Relaxed structures: Fm-3m Pt(111) on Fm-3m Au(111)

1 cell of Pt(111) on 1 of Au(111), with [01-1] along [10-1]; the film is strained by +4.5% and +4.5% in the plane and −5.0% along its normal. The learned potential PET-MAD placed the film on the substrate, for up to three pairs of terminations. DFT then relaxed up to 6 Å on each side of the interface, with the rest of the substrate held and the rest of the film rigid, and the same atoms of each slab alone.

The interface (Au5Pt6), relaxed in r2SCAN+rVV10:
11
Lattice="2.9074 0 0 -1.4537 2.5178 0 0 0 35.84" pbc="T T F"
Au 0.001 1.676 6.646
Au 1.454 2.514 9.073
Au 1.454 0.839 11.444
Au 0.006 1.663 13.8
Au 1.467 2.485 16.148
Pt 1.451 0.81 18.418
Pt 0.008 1.639 20.585
Pt 1.471 2.471 22.724
Pt 1.457 0.8 24.852
Pt 0.003 1.641 26.986
Pt 1.455 2.485 29.15

The strained slab of Fm-3m Pt(111) alone (Pt6), relaxed in r2SCAN+rVV10:
6
Lattice="2.9074 0 0 -1.4537 2.5178 0 0 0 24" pbc="T T F"
Pt 1.45 0.799 6.662
Pt 0.007 1.63 8.832
Pt 1.462 2.467 10.946
Pt 1.455 0.792 13.071
Pt 0.001 1.633 15.205
Pt 1.454 2.477 17.369
